Relaxed structures: NaSrAlH6

In NaSrAlH6, every Sr atom was replaced by Ca or Ba. Each began in the structure of NaSrAlH6, and the atoms and the lattice relaxed within its symmetry.

NaSrAlH6 (F-43m), relaxed in rSCAN (GPAW):
{"group": "F-43m", "cell": {"a": 7.365}, "sites": [["Al", "4c", 0.25, 0.25, 0.25], ["H", "24g", 0.0151, 0.25, 0.25], ["Na", "4a", 0, 0, 0], ["Sr", "4b", 0, 0, 0.5]]}

NaCaAlH6 (F-43m), unstable to distortion according to a learned potential, relaxed in PBEsol (our DFT code):
{"group": "F-43m", "cell": {"a": 7.07}, "sites": [["Al", "4d", 0.25, 0.25, 0.75], ["Ca", "4b", 0, 0, 0.5], ["H", "24g", 0.0039, 0.25, 0.75], ["Na", "4a", 0, 0, 0]]}

NaCaAlH6 (F-43m), unstable to distortion according to a learned potential, relaxed in rSCAN (GPAW):
{"group": "F-43m", "cell": {"a": 7.115}, "sites": [["Al", "4c", 0.25, 0.25, 0.25], ["Ca", "4b", 0, 0, 0.5], ["H", "24g", 0.0082, 0.25, 0.25], ["Na", "4a", 0, 0, 0]]}

NaBaAlH6 (F-43m), relaxed in PBEsol (our DFT code):
{"group": "F-43m", "cell": {"a": 7.577}, "sites": [["Al", "4c", 0.25, 0.25, 0.25], ["Ba", "4b", 0, 0, 0.5], ["H", "24g", 0.0186, 0.25, 0.25], ["Na", "4a", 0, 0, 0]]}

NaBaAlH6 (F-43m), relaxed in rSCAN (GPAW):
{"group": "F-43m", "cell": {"a": 7.68}, "sites": [["Al", "4d", 0.25, 0.25, 0.75], ["Ba", "4b", 0, 0, 0.5], ["H", "24g", 0.0234, 0.25, 0.75], ["Na", "4a", 0, 0, 0]]}

NaCaAlH6 (F-43m), held on the lattice of NaSrAlH6, relaxed in r2SCAN (our DFT code):
{"group": "F-43m", "cell": {"a": 7.392}, "sites": [["Al", "4c", 0.25, 0.25, 0.25], ["Ca", "4b", 0, 0, 0.5], ["H", "24g", 0.0144, 0.25, 0.25], ["Na", "4a", 0, 0, 0]]}

NaCaAlH6 (F-43m), held on the lattice of NaSrAlH6, relaxed in PBEsol (our DFT code):
{"group": "F-43m", "cell": {"a": 7.308}, "sites": [["Al", "4c", 0.25, 0.25, 0.25], ["Ca", "4b", 0, 0, 0.5], ["H", "24g", 0.0097, 0.25, 0.25], ["Na", "4a", 0, 0, 0]]}

NaCaAlH6 (F-43m), held on the lattice of NaSrAlH6, relaxed in rSCAN (GPAW):
{"group": "F-43m", "cell": {"a": 7.365}, "sites": [["Al", "4c", 0.25, 0.25, 0.25], ["Ca", "4b", 0, 0, 0.5], ["H", "24g", 0.0139, 0.25, 0.25], ["Na", "4a", 0, 0, 0]]}
